Relaxed point defects in CuRh2O4 (I41/amd)

Each is one defect in a periodic cell, named by the atoms that it adds and removes. Nearby atoms may have rearranged, and its site needn't be the most stable one. Unless it was free, the lattice is the bulk crystal's, which may come from another functional.

One O vacancy (Cu12O47Rh24, net moment 11.7 μB), relaxed in r2SCAN:
83
Lattice="-6.1547 0 8.0447 -6.1547 0 -8.0447 3.0774 -9.2321 4.0223" pbc="T T T"
O -7.483 -1.497 -4.097
O -4.822 -1.497 -4.096
O -4.816 -4.592 -3.997
Rh -6.151 -3.044 -4.04
Cu -3.083 -4.599 -3.028
Rh -4.543 -7.715 -1.955
Rh -1.614 -7.721 -1.957
O -6.157 -6.358 -1.988
O -3.077 -6.354 -1.994
O -6.153 -2.859 -2.017
O -3.093 -2.867 -2.039
Rh -7.686 -1.521 -2.048
Rh -4.624 -1.514 -2.046
O -9.235 -0.199 -2.028
O -6.158 -0.188 -2.002
O -3.075 -0.188 -2.025
Cu -6.159 -4.615 -1.022
Rh -3.076 -9.154 -0.081
O -4.406 -7.669 0.033
O -1.749 -7.665 0.031
Rh -3.08 -6.126 0.029
O -7.887 -4.629 -0.017
O -4.427 -4.598 -0.006
O -1.739 -4.595 -0.007
Rh -9.217 -3.09 -0.02
Rh -3.093 -3.068 -0.008
O -10.561 -1.555 0.004
O -7.887 -1.542 -0.016
O -4.425 -1.525 -0.013
O -1.746 -1.536 0.008
Rh -9.235 -0.005 0.012
Cu 0.001 -1.724 0.762
Cu -6.174 -7.696 1.045
Cu 0.019 -7.686 1.047
Cu -6.156 -1.538 0.993
O -9.235 -5.972 2.042
O -6.155 -5.96 2.01
O 0.001 -5.943 2.009
Rh -10.765 -4.616 2.013
Rh -7.694 -4.627 2.015
Rh -4.62 -4.614 2.025
Rh -1.539 -4.602 2.023
O -9.224 -3.285 2.014
O -6.162 -3.281 1.986
O -3.085 -3.27 2.028
O 0.008 -3.267 1.995
O -3.074 -5.943 2.059
Cu -3.076 -7.697 3.037
Cu -9.23 -1.543 3.007
Cu -3.079 -1.535 3.017
Cu -9.234 -7.709 3.122
Rh 0.002 -9.221 4.035
O -7.509 -7.715 4.038
O -4.825 -7.703 4.017
O -1.329 -7.685 4.017
O 1.352 -7.697 4.039
Rh -6.169 -6.168 4.043
Rh 0.014 -6.147 4.042
O -7.499 -4.621 4.05
Rh -6.158 -3.084 4.016
O -7.493 -1.542 3.991
O -4.82 -1.542 3.99
Rh -6.155 -0.004 4.024
O -4.823 -4.63 4.052
O -1.326 -4.601 4.05
Cu -3.072 -4.627 5.038
O -3.075 -9.036 6.016
Rh -4.629 -7.708 6.045
Rh -1.525 -7.701 6.045
O -3.078 -6.372 6.023
O -6.157 -2.884 6.042
O -3.063 -2.877 5.994
Rh -7.698 -1.539 6.019
Rh -4.612 -1.546 6.017
O -6.183 -9.042 6.067
O 0.028 -9.033 6.07
O -6.154 -6.371 6.059
O -6.153 -0.204 6.052
Cu -6.152 -4.63 7.038
O -4.411 -4.626 8.027
O -4.419 -7.698 8.071
O -1.735 -7.701 8.071
Rh -3.075 -6.167 8.056
